Relaxed surfaces of ZnMg3N2F2 (Imm2)

Miller indices refer to the conventional cell with roughly a = 4.2 Å, b = 4.1 Å, c = 10.1 Å. A slab's termination, or an adsorbate's site, needn't be the most stable one. Unless it was free, the lattice is the bulk crystal's, which may come from another functional.

A (100) slab (10 F, 15 Mg, 10 N and 5 Zn atoms), relaxed in r2SCAN+rVV10:
40
Lattice="3.9802 0 0 0 9.8765 0 0 0 23.0768" pbc="T T F"
F 1.99 7.066 6.866
Zn 0 2.057 6.961
Mg 1.99 0.385 7.097
F 0 5.211 7.149
N 1.99 2.528 7.165
Mg 0 7.714 7.239
N 0 9.78 7.216
Mg 1.99 4.593 7.277
F 0 2.318 9.328
Mg 1.99 2.694 9.344
Zn 1.99 6.966 9.328
N 0 7.435 9.344
F 1.99 0.334 9.393
N 1.99 4.863 9.377
Mg 0 5.278 9.363
Mg 0 9.595 9.35
Mg 1.99 0.363 11.538
Zn 0 2.042 11.538
N 1.99 2.498 11.538
Mg 1.99 4.579 11.538
F 0 5.232 11.538
F 1.99 7.278 11.538
Mg 0 7.712 11.538
N 0 9.802 11.538
F 1.99 0.334 13.684
F 0 2.318 13.748
Mg 1.99 2.694 13.733
N 1.99 4.863 13.7
Mg 0 5.278 13.713
Zn 1.99 6.966 13.749
N 0 7.435 13.733
Mg 0 9.595 13.726
Mg 1.99 4.593 15.8
Mg 0 7.714 15.837
N 1.99 2.528 15.912
F 0 5.211 15.928
N 0 9.78 15.861
Mg 1.99 0.385 15.98
Zn 0 2.057 16.116
F 1.99 7.066 16.211

A (101) slab (6 F, 9 Mg, 6 N and 3 Zn atoms), relaxed in r2SCAN+rVV10 with the first 8 atoms held:
24
Lattice="3.9802 0 0 1.9901 5.4017 0 0 0 25.5049" pbc="T T F"
F 1.99 1.146 11.163
Mg 3.98 0.571 11.418
N 1.99 4.055 12.268
Zn 3.98 3.628 12.457
Mg 1.99 2.1 13.135
N 3.98 1.7 13.312
Mg 1.99 5.176 14.165
F 3.98 4.777 14.342
F 3.98 4.51 7.209
Mg 1.99 4.105 7.598
Zn 3.98 1.833 8.325
N 1.99 2.246 8.326
Mg 1.99 0.294 9.039
N 1.99 5.29 9.311
Mg 1.99 3.33 10.217
F 3.98 2.89 10.378
F 1.99 2.945 15.11
Mg 3.98 2.383 15.346
N 3.98 0.459 16.341
Zn 1.99 0.016 16.578
Mg 1.99 3.821 17.107
N 3.98 3.498 17.171
Mg 3.98 1.708 18.027
F 1.99 1.569 18.556
